Relaxed structures from a DFT study of interstitial O in a stack of amorphous SiO2 between Mo(110) electrodes with 1.8 more O per nm²

They can include metastable forms and reference structures, such as a clean host or a free molecule. Learned potentials proposed many of the starting structures, and made any amorphous part.

A periodic cell (Mo80O89Si42), relaxed in r2SCAN:
211
Lattice="10.3305 0 0 -0.961 10.8722 0 0.6395 -0.0669 28.3016" pbc="T T T"
Mo 0.226 2.416 0.022
Mo 8.005 3.012 0.035
Mo 5.329 3.737 0.034
Mo 0.09 5.143 -0.002
Mo 5.062 6.324 0.039
Mo -0.35 7.66 0.005
Mo 2.833 1.627 0.127
Mo 2.387 7.094 0.06
Mo 7.345 8.409 0.128
Mo 2.061 9.668 0.074
Mo -0.516 10.648 0.103
Mo 7.688 5.711 0.159
Mo 9.346 1.319 2.229
Mo 6.732 1.973 2.171
Mo 4.115 2.646 2.204
Mo 1.422 3.365 2.223
Mo 9.126 4.018 2.237
Mo 6.498 4.704 2.228
Mo 3.843 5.386 2.182
Mo 1.189 6.064 2.24
Mo 8.895 6.735 2.22
Mo 6.202 7.429 2.196
Mo 3.605 8.083 2.233
Mo 0.953 8.792 2.18
Mo 8.636 9.472 2.171
Mo 5.993 10.169 2.188
Mo 3.389 10.775 2.166
Mo 1.67 0.655 2.26
Mo 8.167 0.3 4.425
Mo 5.53 0.965 4.428
Mo 2.878 1.635 4.442
Mo 2.641 4.357 4.444
Mo 7.679 5.718 4.447
Mo 5.032 6.391 4.433
Mo 2.399 7.083 4.438
Mo -0.251 7.766 4.441
Mo 7.441 8.446 4.425
Mo 4.809 9.114 4.419
Mo 2.156 9.806 4.445
Mo -0.493 10.492 4.445
Mo 0.225 2.351 4.456
Mo 7.929 3.007 4.452
Mo 5.287 3.67 4.45
Mo -0.005 5.06 4.485
Mo 6.256 7.443 6.619
Mo 0.98 8.797 6.637
Mo 6.015 10.13 6.65
Mo 3.394 10.828 6.61
Mo 1.654 0.666 6.692
Mo 9.363 1.324 6.728
Mo 6.718 1.994 6.704
Mo 4.067 2.675 6.692
Mo 1.435 3.354 6.683
Mo 9.111 4.044 6.708
Mo 6.478 4.69 6.657
Mo 3.816 5.4 6.668
Mo 1.194 6.064 6.72
Mo 8.872 6.781 6.678
Mo 3.607 8.083 6.677
Mo 8.655 9.489 6.687
Mo 5.122 6.388 8.749
Mo 2.155 9.814 8.746
Mo 8.228 0.376 8.849
Mo 5.551 0.924 8.752
Mo 2.942 1.557 8.78
Mo -0.056 5.02 8.822
Mo 7.667 5.844 8.791
Mo -0.275 7.822 8.839
Mo 4.818 9.191 8.762
Mo 0.147 2.468 8.942
Mo 7.807 3.019 8.914
Mo 2.47 7.2 8.937
Mo -0.428 10.332 8.911
Mo 5.205 3.839 8.95
Mo 2.564 4.266 8.956
Mo 7.338 8.508 8.957
O 1.831 2.639 10.041
O 9.316 6.234 10.314
O 9.823 0.679 10.378
O 4.071 6.879 10.517
O 6.44 3.171 10.603
Si 1.169 8.79 10.822
Si 4.217 5.27 10.916
O 7.035 8.434 10.883
O 2.639 4.944 11.347
O 0.657 7.599 11.843
Si 9.769 6.527 11.883
O 1.705 9.868 11.933
Si 9.769 0.616 12.025
Si 6.496 3.913 12.056
O 5.231 4.925 12.187
O 8.059 4.466 12.294
Si 7.581 8.592 12.382
O 8.905 1.875 12.541
O 0.198 5.178 12.45
O 8.316 10.04 12.508
O 0.877 0.83 12.669
Si 1.742 4.71 12.675
O 8.569 7.306 12.68
O 1.905 3.166 13.106
O 4.018 9.938 13.059
O 6.708 2.9 13.349
Si 8.347 3.171 13.325
Si 2.427 10.135 13.335
O 6.378 8.674 13.469
Si 1.724 1.685 13.722
O 3.067 0.784 13.875
O 2.377 5.597 13.853
Si 5.118 9.419 14.136
O 1.973 9.071 14.493
O 9.216 3.496 14.649
O 5.504 10.767 14.957
O 0.956 1.918 15.146
O 4.39 8.35 15.111
Si 2.387 5.348 15.449
O 5.372 2.394 15.508
Si 0.087 3.172 15.739
Si 2.863 8.346 15.653
O 3.76 4.562 15.802
O 1.074 4.469 15.892
Si 6.268 1.111 15.977
O 2.361 6.853 16.051
O 7.757 1.593 16.358
Si 4.941 3.664 16.422
O 6.294 4.524 16.784
O 2.796 9.252 16.989
O 9.792 2.771 17.202
O 5.581 0.65 17.372
O 5.235 6.855 17.375
Si 8.701 1.627 17.661
O 4.377 3.046 17.811
Si 6.404 5.758 17.829
O 0.385 9.802 17.774
O 9.423 0.203 17.861
O 7.947 6.244 18.046
O 3.142 0.787 18.147
Si 1.939 10.059 18.075
Si 4.564 1.526 18.303
Si 9.413 10.083 18.68
Si 4.476 6.663 18.834
O 2.904 6.241 18.903
O 8.692 8.647 18.87
O 7.825 1.829 19.04
O 0.193 6.703 19.012
Si 8.922 7.061 19.093
O 5.591 5.505 19.264
O 2.366 9.547 19.527
O 4.72 8.02 19.633
O 5.245 1.551 19.771
Si 1.568 6.376 19.855
Si 6.779 1.129 20.101
O 5.864 10.375 20.089
O -0.466 10.77 20.086
O 8.405 6.726 20.582
O 1.31 5.002 20.668
Si 5.238 9.04 20.755
O 1.925 7.489 20.978
Si 2.371 9.045 21.047
O 7.106 1.597 21.606
O 6.44 8.349 21.579
O 3.876 9.3 21.638
Si -0.145 10.623 21.674
Si 7.471 7.116 21.826
O 1.244 9.822 21.896
Si 1.216 4.486 22.189
O 6.624 5.832 22.251
O 8.873 9.871 22.259
O 10.241 3.529 22.374
O 1.02 1.145 22.465
O 2.487 3.511 22.547
O 4.876 4.313 23.141
O 8.392 7.502 23.101
Si 7.439 1.572 23.171
O 1.219 5.733 23.237
Si 10.382 2.166 23.265
O 9.01 1.335 23.424
Si 5.786 5.557 23.584
Si 8.551 9.024 23.597
O 7.18 3.038 23.766
Si 3.545 3.669 23.752
O 6.592 0.492 24.031
O 4.87 6.799 24.041
O 9.894 9.197 24.499
O 7.231 9.395 24.466
O 3.958 2.396 24.654
O 0.537 2.636 24.747
O 2.958 4.704 24.838
Si 1.753 5.77 24.79
O 6.756 5.258 24.87
O 4.527 9.156 24.942
Si 5.861 10.097 25.019
O 2.484 7.23 25.088
Si 7.224 3.751 25.198
Si 4.098 7.605 25.206
O 0.463 5.165 25.643
O 8.663 3.606 25.936
Si 10.371 3.554 26.038
Si 9.905 9.279 26.092
Si 4.447 2.571 26.222
O 6.114 3.033 26.161
O 6.09 10.461 26.613
O 4.631 7.294 26.74
O 9.227 7.928 26.714
O 9.165 10.613 26.659
O 4.623 0.998 26.753
O 1.033 9.337 26.874
O 2.436 5.478 27.231
Mo 8.767 0.244 28.227
Mo 3.456 4.05 28.207
Mo 5.397 8.992 28.227
Mo 6.128 0.746 28.255

A periodic cell (Mo80O89Si42), relaxed in r2SCAN:
211
Lattice="10.3305 0 0 -0.961 10.8722 0 0.6395 -0.0669 28.3016" pbc="T T T"
Mo 0.253 2.483 0.015
Mo 8.06 2.976 0.016
Mo 0.07 5.173 0.001
Mo -0.314 7.735 0.012
Mo 8.197 0.422 0.058
Mo 2.974 1.722 0.078
Mo 2.798 4.288 0.06
Mo 7.748 5.784 0.134
Mo 5.038 6.52 0.064
Mo 2.452 7.165 0.062
Mo 2.099 9.804 0.078
Mo -0.429 10.708 0.065
Mo 7.401 8.5 0.161
Mo 9.386 1.372 2.221
Mo 6.74 2.078 2.199
Mo 1.468 3.427 2.222
Mo 9.159 4.092 2.239
Mo 6.52 4.778 2.218
Mo 3.885 5.455 2.202
Mo 1.221 6.14 2.239
Mo 6.241 7.511 2.199
Mo 3.629 8.176 2.247
Mo 0.996 8.878 2.19
Mo 8.695 9.525 2.198
Mo 6.021 10.249 2.196
Mo 3.437 10.863 2.164
Mo 1.703 0.723 2.264
Mo 4.146 2.715 2.257
Mo 8.951 6.812 2.261
Mo 8.197 0.373 4.435
Mo 5.563 1.03 4.45
Mo 2.909 1.708 4.449
Mo 5.061 6.468 4.445
Mo 2.428 7.162 4.447
Mo -0.217 7.831 4.446
Mo 7.469 8.532 4.445
Mo 4.838 9.19 4.429
Mo 0.256 2.421 4.478
Mo 7.962 3.072 4.451
Mo 5.314 3.745 4.47
Mo 2.664 4.434 4.454
Mo 0.033 5.12 4.493
Mo 7.712 5.795 4.457
Mo 2.182 9.876 4.458
Mo -0.457 10.569 4.454
Mo 4.382 0.024 6.627
Mo 6.281 7.51 6.627
Mo 1.012 8.872 6.649
Mo 1.685 0.726 6.707
Mo 9.391 1.39 6.735
Mo 6.746 2.062 6.715
Mo 4.093 2.745 6.704
Mo 1.463 3.417 6.697
Mo 9.138 4.113 6.718
Mo 6.508 4.757 6.667
Mo 3.844 5.47 6.68
Mo 1.222 6.128 6.729
Mo 8.9 6.847 6.68
Mo 3.635 8.157 6.686
Mo 8.68 9.553 6.698
Mo 6.045 10.2 6.673
Mo 5.578 0.99 8.777
Mo 2.964 1.623 8.793
Mo -0.026 5.08 8.827
Mo 7.693 5.909 8.795
Mo 5.146 6.455 8.761
Mo 4.843 9.259 8.772
Mo 2.181 9.889 8.772
Mo 8.246 0.444 8.865
Mo 0.176 2.528 8.948
Mo 7.839 3.072 8.916
Mo 2.493 7.262 8.945
Mo -0.246 7.878 8.853
Mo -0.397 10.393 8.918
Mo 5.229 3.902 8.953
Mo 2.597 4.337 8.971
Mo 7.366 8.565 8.963
O 1.852 2.706 10.052
O 9.341 6.282 10.317
O 9.829 0.691 10.393
O 4.111 6.936 10.539
O 6.444 3.191 10.599
Si 1.187 8.761 10.826
Si 4.257 5.327 10.928
O 7.07 8.464 10.889
O 2.678 4.991 11.351
Si 9.789 6.535 11.895
O 0.663 7.623 11.899
O 1.74 9.883 11.886
Si 9.785 0.607 12.038
Si 6.515 3.925 12.058
O 5.271 4.962 12.192
O 8.093 4.439 12.285
O 0.222 5.175 12.424
Si 7.608 8.59 12.394
O 8.384 10.015 12.527
O 8.878 1.825 12.575
O 0.899 0.861 12.651
Si 1.769 4.723 12.667
O 8.568 7.283 12.691
O 4.041 9.928 13.039
O 1.955 3.18 13.088
Si 8.35 3.149 13.331
Si 2.45 10.133 13.302
O 6.705 2.916 13.356
O 6.402 8.683 13.476
Si 1.763 1.698 13.703
O 3.097 0.782 13.845
O 2.37 5.611 13.859
Si 5.124 9.408 14.132
O 1.98 9.059 14.444
O 9.235 3.476 14.643
O 5.488 10.749 14.97
O 1.003 1.927 15.131
O 4.387 8.331 15.093
O 5.332 2.368 15.493
Si 2.379 5.352 15.453
Si 2.855 8.345 15.624
Si 0.105 3.155 15.734
O 3.752 4.562 15.793
O 1.069 4.468 15.899
Si 6.241 1.101 15.977
O 2.35 6.859 16.052
O 7.728 1.601 16.345
Si 4.9 3.628 16.421
O 6.27 4.446 16.816
O 2.776 9.283 16.936
O 9.808 2.715 17.183
O 5.555 0.646 17.374
O 5.229 6.786 17.36
Si 8.688 1.598 17.638
O 0.342 9.84 17.69
O 9.351 0.144 17.839
O 4.284 2.999 17.783
Si 6.392 5.693 17.843
O 7.941 6.158 18.064
Si 1.893 10.005 18.06
O 3.147 0.709 18.277
Si 4.541 1.504 18.322
Si 9.378 10.035 18.632
Si 4.457 6.619 18.817
O 8.714 8.57 18.796
O 2.891 6.173 18.897
O 7.83 1.824 19.021
O 0.18 6.603 19.072
Si 8.914 6.994 19.1
O 5.569 5.47 19.276
O 2.205 9.311 19.464
O 4.691 8.006 19.569
O 5.257 1.595 19.766
Si 1.574 6.264 19.883
O 5.817 10.374 20.045
Si 6.781 1.131 20.078
O 9.808 10.692 20.061
O 8.358 6.731 20.588
O 1.351 4.865 20.669
Si 5.183 9.035 20.697
O 1.957 7.343 21.035
Si 2.307 8.926 21.015
O 6.368 8.346 21.546
O 7.128 1.593 21.576
O 3.807 9.296 21.551
Si -0.212 10.507 21.65
Si 7.368 7.087 21.798
O 1.164 9.682 21.856
O 6.472 5.805 22.13
Si 1.23 4.325 22.183
O 8.798 9.759 22.222
O 10.241 3.379 22.331
O 0.988 1.001 22.479
O 2.49 3.352 22.58
Si 7.42 1.515 23.147
O 8.239 7.44 23.121
O 4.873 4.153 23.184
O 1.211 5.558 23.243
Si 10.346 2.036 23.257
O 8.977 1.195 23.41
Si 5.747 5.459 23.516
Si 8.427 8.973 23.589
O 7.239 2.964 23.786
Si 3.541 3.506 23.797
O 6.481 0.451 23.924
O 4.799 6.654 24.026
O 7.105 9.369 24.446
O 9.756 9.183 24.506
O 3.939 2.204 24.679
O 0.472 2.541 24.736
O 6.828 5.219 24.702
O 4.381 9.076 24.702
Si 1.743 5.626 24.793
O 2.937 4.537 24.889
Si 5.685 10.041 24.903
O 2.426 7.11 25.034
Si 4.021 7.544 25.118
Si 7.21 3.736 25.191
O 0.452 5.065 25.669
O 8.624 3.524 25.991
Si 10.348 3.455 26.044
O 6.017 3.023 26.08
Si 9.848 9.254 26.095
Si 4.468 2.291 26.244
O 5.721 10.424 26.493
O 4.566 7.399 26.672
O 9.222 7.888 26.741
O 9.099 10.551 26.742
O 1.002 9.328 26.825
O 2.424 5.55 27.248
O 6.847 5.227 27.258
Mo 5.447 9.071 28.148
Mo 6.151 0.873 28.247
Mo 5.942 3.668 28.285

A periodic cell (Mo80O89Si42), relaxed in r2SCAN:
211
Lattice="10.3305 0 0 -0.961 10.8722 0 0.6395 -0.0669 28.3016" pbc="T T T"
Mo 7.99 3.113 0.041
Mo 5.117 6.469 0.04
Mo -0.358 10.632 0.018
Mo 8.164 0.448 0.133
Mo 5.333 3.743 0.059
Mo 2.802 4.31 0.073
Mo 7.768 5.882 0.101
Mo 2.488 7.183 0.059
Mo -0.071 7.848 0.079
Mo 7.435 8.562 0.087
Mo 2.198 9.801 0.203
Mo 4.39 0.007 2.173
Mo 9.393 1.364 2.194
Mo 6.738 2.096 2.232
Mo 1.472 3.414 2.208
Mo 9.139 4.105 2.244
Mo 6.515 4.791 2.225
Mo 3.88 5.46 2.193
Mo 1.218 6.121 2.247
Mo 8.915 6.804 2.215
Mo 6.236 7.512 2.185
Mo 8.682 9.508 2.211
Mo 6.019 10.259 2.187
Mo 1.683 0.722 2.262
Mo 4.155 2.727 2.252
Mo 3.646 8.157 2.263
Mo 0.993 8.858 2.255
Mo 8.199 0.375 4.444
Mo 7.969 3.081 4.448
Mo 7.474 8.536 4.429
Mo 4.834 9.197 4.439
Mo 5.567 1.045 4.456
Mo 2.91 1.709 4.458
Mo 0.254 2.426 4.477
Mo 5.308 3.762 4.462
Mo 2.672 4.431 4.453
Mo 0.028 5.132 4.479
Mo 7.707 5.809 4.452
Mo 5.065 6.474 4.46
Mo 2.443 7.15 4.457
Mo -0.208 7.843 4.461
Mo 2.193 9.883 4.469
Mo -0.46 10.581 4.471
Mo 4.372 0.02 6.635
Mo 6.277 7.513 6.633
Mo 1.682 0.728 6.712
Mo 9.387 1.4 6.739
Mo 6.739 2.063 6.708
Mo 4.089 2.744 6.713
Mo 1.458 3.421 6.695
Mo 9.135 4.117 6.716
Mo 6.51 4.755 6.676
Mo 3.845 5.469 6.691
Mo 1.221 6.13 6.728
Mo 8.896 6.851 6.68
Mo 3.638 8.161 6.694
Mo 1.009 8.867 6.653
Mo 8.68 9.558 6.71
Mo 6.049 10.201 6.677
Mo 5.59 0.995 8.781
Mo 2.972 1.633 8.797
Mo -0.03 5.086 8.829
Mo 7.696 5.915 8.793
Mo 5.144 6.458 8.768
Mo 4.841 9.264 8.786
Mo 2.188 9.899 8.777
Mo 8.241 0.471 8.87
Mo 0.184 2.541 8.949
Mo 7.85 3.063 8.932
Mo -0.249 7.884 8.861
Mo -0.404 10.397 8.915
Mo 5.235 3.913 8.966
Mo 2.601 4.349 8.973
Mo 2.49 7.267 8.952
Mo 7.363 8.563 8.968
O 1.859 2.713 10.054
O 9.343 6.288 10.325
O 9.824 0.685 10.4
O 4.117 6.944 10.549
O 6.457 3.213 10.611
Si 1.192 8.734 10.831
Si 4.26 5.334 10.937
O 7.065 8.479 10.895
O 2.68 4.998 11.359
Si 9.783 6.534 11.905
O 0.66 7.62 11.924
O 1.75 9.878 11.869
Si 9.781 0.608 12.044
Si 6.519 3.938 12.072
O 5.271 4.971 12.207
O 8.094 4.455 12.309
O 0.219 5.172 12.431
Si 7.6 8.595 12.401
O 8.366 10.024 12.546
O 8.891 1.84 12.581
O 0.9 0.846 12.653
Si 1.766 4.721 12.668
O 8.562 7.288 12.696
O 4.041 9.927 13.038
O 1.947 3.174 13.082
Si 8.354 3.156 13.343
Si 2.448 10.132 13.291
O 6.71 2.92 13.365
O 6.394 8.676 13.486
Si 1.761 1.693 13.699
O 3.098 0.781 13.836
O 2.368 5.601 13.866
Si 5.118 9.408 14.137
O 1.971 9.06 14.434
O 9.233 3.475 14.662
O 5.483 10.748 14.976
O 1.005 1.921 15.13
O 4.372 8.34 15.1
O 5.334 2.366 15.504
Si 2.378 5.348 15.46
Si 2.838 8.349 15.62
Si 0.109 3.146 15.743
O 3.756 4.566 15.803
O 1.074 4.459 15.914
Si 6.241 1.097 15.987
O 2.341 6.86 16.05
O 7.731 1.587 16.36
Si 4.904 3.629 16.428
O 6.278 4.437 16.826
O 2.745 9.284 16.936
O 9.816 2.696 17.193
O 5.239 6.782 17.303
O 5.552 0.645 17.386
Si 8.683 1.597 17.659
O 0.317 9.867 17.7
O 4.286 3.005 17.792
Si 6.41 5.713 17.815
O 9.32 0.136 17.901
O 7.965 6.173 18.01
Si 1.872 10.015 18.062
O 3.14 0.716 18.277
Si 4.536 1.507 18.327
Si 9.372 10.035 18.672
Si 4.468 6.659 18.764
O 8.742 8.554 18.847
O 2.913 6.18 18.873
O 7.817 1.859 19.033
O 0.201 6.564 19.069
Si 8.936 6.965 19.083
O 5.603 5.549 19.266
O 4.665 8.088 19.452
O 2.166 9.324 19.471
O 5.243 1.599 19.776
Si 1.606 6.245 19.872
Si 6.773 1.158 20.089
O 5.835 10.404 20.058
O 9.812 10.687 20.102
O 8.352 6.632 20.548
Si 5.179 9.043 20.634
O 1.431 4.843 20.668
O 1.973 7.331 21.021
Si 2.305 8.917 21.013
O 6.363 8.292 21.425
O 3.818 9.28 21.521
O 7.108 1.623 21.59
Si 7.335 7.026 21.721
Si -0.202 10.49 21.689
O 1.171 9.655 21.884
O 6.429 5.769 22.115
Si 1.292 4.305 22.184
O 10.296 3.365 22.304
O 8.804 9.748 22.261
O 1 0.976 22.532
O 2.542 3.331 22.62
O 8.179 7.395 23.05
Si 7.416 1.551 23.158
O 1.252 5.542 23.24
Si 10.357 2.044 23.264
O 4.897 4.181 23.271
O 8.972 1.222 23.407
Si 5.749 5.511 23.542
Si 8.347 8.909 23.562
O 7.258 3.021 23.774
Si 3.571 3.502 23.858
O 6.476 0.511 23.968
O 4.811 6.72 24.021
O 7.007 9.332 24.365
O 9.613 8.977 24.567
O 4.016 2.22 24.747
O 0.449 2.584 24.738
O 6.858 5.325 24.734
O 4.322 9.12 24.732
Si 1.763 5.634 24.796
O 2.935 4.527 24.93
Si 5.647 10.06 24.904
O 2.437 7.117 25.034
Si 4.017 7.574 25.136
Si 7.251 3.823 25.152
O 0.464 5.111 25.676
Si 10.342 3.505 26.043
O 8.636 3.652 25.975
O 6.05 3.253 26.096
Si 9.723 8.943 26.145
Si 4.627 2.344 26.283
O 5.75 10.4 26.496
O 4.598 7.386 26.676
O 0.893 9.176 26.725
O 9.238 7.53 26.86
O 8.794 10.063 26.919
O 1.856 1.171 27.108
O 2.46 5.569 27.238
Mo 6.11 0.875 28.22
Mo 5.476 9.072 28.151
Mo 3.533 1.618 28.271
Mo 0.817 2.456 28.282
Mo 0.777 5.071 28.282

A periodic cell (Mo80O89Si42), relaxed in r2SCAN:
211
Lattice="10.3305 0 0 -0.961 10.8722 0 0.6395 -0.0669 28.3016" pbc="T T T"
Mo 5.225 3.832 0.026
Mo 5.09 6.399 0.011
Mo 2.316 7.349 0.011
Mo 8.062 0.433 0.127
Mo 5.478 0.853 0.145
Mo 0.176 2.427 0.11
Mo 7.916 3.047 0.084
Mo 2.669 4.399 0.095
Mo 4.756 9.122 0.066
Mo -0.509 10.743 0.067
Mo 2.789 1.89 0.169
Mo 7.623 5.819 0.154
Mo -0.272 7.692 0.156
Mo 4.324 0.021 2.223
Mo 1.678 0.74 2.239
Mo 6.69 2.083 2.245
Mo 4.076 2.767 2.241
Mo 9.097 4.104 2.248
Mo 6.463 4.782 2.225
Mo 3.821 5.487 2.186
Mo 8.873 6.8 2.226
Mo 6.22 7.506 2.2
Mo 3.591 8.212 2.199
Mo 0.945 8.897 2.198
Mo 8.638 9.531 2.192
Mo 6.018 10.219 2.242
Mo 9.321 1.375 2.278
Mo 1.389 3.487 2.28
Mo 1.191 6.16 2.254
Mo 5.023 6.49 4.444
Mo 2.389 7.162 4.448
Mo 7.443 8.52 4.445
Mo 4.792 9.194 4.443
Mo 8.157 0.369 4.457
Mo 5.515 1.051 4.464
Mo 2.858 1.726 4.473
Mo 0.216 2.428 4.489
Mo 7.913 3.089 4.477
Mo 5.266 3.768 4.48
Mo 2.631 4.447 4.469
Mo -0.023 5.147 4.501
Mo 7.674 5.798 4.459
Mo -0.253 7.85 4.451
Mo 2.144 9.885 4.45
Mo -0.5 10.574 4.476
Mo 4.336 0.029 6.645
Mo 6.247 7.519 6.626
Mo 1.651 0.735 6.718
Mo 9.351 1.401 6.747
Mo 6.708 2.07 6.729
Mo 4.059 2.758 6.722
Mo 1.423 3.434 6.707
Mo 9.106 4.123 6.718
Mo 6.472 4.77 6.674
Mo 3.807 5.486 6.691
Mo 1.187 6.143 6.723
Mo 8.859 6.856 6.692
Mo 3.602 8.169 6.69
Mo 0.983 8.871 6.654
Mo 8.654 9.559 6.711
Mo 6.006 10.209 6.675
Mo 5.557 1.002 8.799
Mo 2.936 1.636 8.802
Mo -0.055 5.085 8.831
Mo 7.674 5.911 8.798
Mo 5.12 6.47 8.758
Mo 4.812 9.262 8.775
Mo 2.157 9.914 8.787
Mo 8.217 0.434 8.871
Mo 0.146 2.547 8.944
Mo 7.815 3.087 8.914
Mo 5.202 3.915 8.949
Mo -0.27 7.882 8.868
Mo -0.438 10.397 8.9
Mo 2.576 4.364 8.97
Mo 2.464 7.269 8.951
Mo 7.332 8.579 8.975
O 1.819 2.725 10.051
O 9.332 6.271 10.332
O 9.78 0.651 10.389
O 4.126 6.958 10.549
O 6.39 3.13 10.589
Si 1.18 8.655 10.825
Si 4.281 5.345 10.923
O 7.13 8.438 10.904
O 2.697 5.01 11.329
O 1.723 9.83 11.834
Si 9.797 6.473 11.911
O 0.671 7.562 11.946
Si 9.805 0.552 12.03
Si 6.515 3.885 12.034
O 8.118 4.35 12.21
O 5.3 4.958 12.181
O 0.246 5.107 12.414
Si 7.666 8.544 12.41
O 0.939 0.899 12.538
O 8.499 9.94 12.546
O 8.846 1.707 12.615
Si 1.809 4.704 12.646
O 8.578 7.207 12.723
O 4.048 9.805 12.938
O 2.069 3.166 13.048
Si 2.47 10.066 13.235
O 6.711 2.899 13.349
Si 8.361 3.087 13.294
O 6.45 8.674 13.475
Si 1.831 1.672 13.613
O 3.144 0.728 13.753
O 2.404 5.598 13.839
Si 5.121 9.35 14.071
O 2.006 9.024 14.409
O 9.285 3.456 14.568
O 5.378 10.726 14.882
O 1.062 1.887 15.035
O 4.41 8.258 15.037
Si 2.412 5.333 15.432
O 5.342 2.384 15.471
Si 0.162 3.111 15.638
Si 2.884 8.306 15.586
O 1.111 4.424 15.849
O 3.793 4.575 15.801
Si 6.239 1.087 15.888
O 2.357 6.836 16.043
O 7.774 1.515 16.147
Si 4.908 3.611 16.44
O 6.28 4.378 16.921
O 2.846 9.261 16.889
O 9.865 2.618 17.06
O 5.6 0.643 17.314
Si 8.737 1.496 17.44
O 5.255 6.716 17.427
O 0.396 9.825 17.587
O 9.362 0.025 17.669
O 4.236 2.937 17.756
Si 6.42 5.635 17.939
Si 1.935 9.929 18.022
O 7.984 6.064 18.153
O 3.223 0.608 18.334
Si 4.58 1.458 18.292
Si 9.41 9.971 18.506
O 8.814 8.484 18.712
O 7.872 1.775 18.784
Si 4.502 6.62 18.903
O 2.942 6.165 19.053
O 0.225 6.506 19.225
Si 8.967 6.936 19.155
O 5.613 5.477 19.389
O 2.165 9.14 19.393
O 4.774 8.055 19.56
O 5.348 1.575 19.707
Si 6.899 1.157 19.929
O 9.782 10.67 19.933
Si 1.631 6.247 20.057
O 5.95 10.401 20.078
O 8.361 6.801 20.638
Si 5.233 9.084 20.709
O 1.469 4.913 20.954
Si 2.319 8.946 20.981
O 1.994 7.374 21.17
O 7.418 1.878 21.276
O 3.812 9.384 21.471
Si -0.218 10.54 21.521
O 6.316 8.304 21.631
O 1.175 9.761 21.755
Si 7.394 7.1 21.875
O 8.815 9.79 22.152
O 0.974 1.065 22.289
O 6.629 5.749 22.274
O 10.317 3.475 22.548
Si 1.364 4.359 22.471
O 2.58 3.282 22.746
Si 7.495 1.446 22.808
O 6.602 0.083 22.937
Si 10.415 2.013 23.245
O 8.28 7.518 23.172
O 9.001 1.232 23.321
O 4.913 4.212 23.342
Si 8.464 9.071 23.562
O 1.44 5.441 23.657
Si 5.941 5.392 23.676
O 6.994 2.613 23.795
Si 3.671 3.381 23.926
O 5.204 6.66 24.302
Si 5.639 10.102 24.328
O 7.128 9.481 24.41
O 4.199 1.922 24.454
O 9.743 9.379 24.499
O 4.444 9.047 24.603
O 0.585 2.258 24.775
O 7.048 4.955 24.797
O 2.709 6.976 25.099
Si 7.285 3.415 25.163
O 3.09 4.196 25.198
Si 4.218 7.54 25.206
Si 1.992 5.438 25.267
O 6.364 0.429 25.402
Si 5.188 1.517 25.658
O 8.687 3.147 25.905
O 0.499 4.762 25.879
O 6.035 2.886 26.137
Si 10.401 3.128 26.091
Si 9.965 9.297 26.078
O 1.052 9.922 26.587
O 9.632 7.817 26.662
O 4.695 7.526 26.795
O 4.426 0.868 26.928
O 8.831 10.164 26.947
O 2.346 5.623 27.083
Mo 0.616 5.037 28.209
Mo 2.611 9.78 28.167
Mo 8.086 8.466 28.28
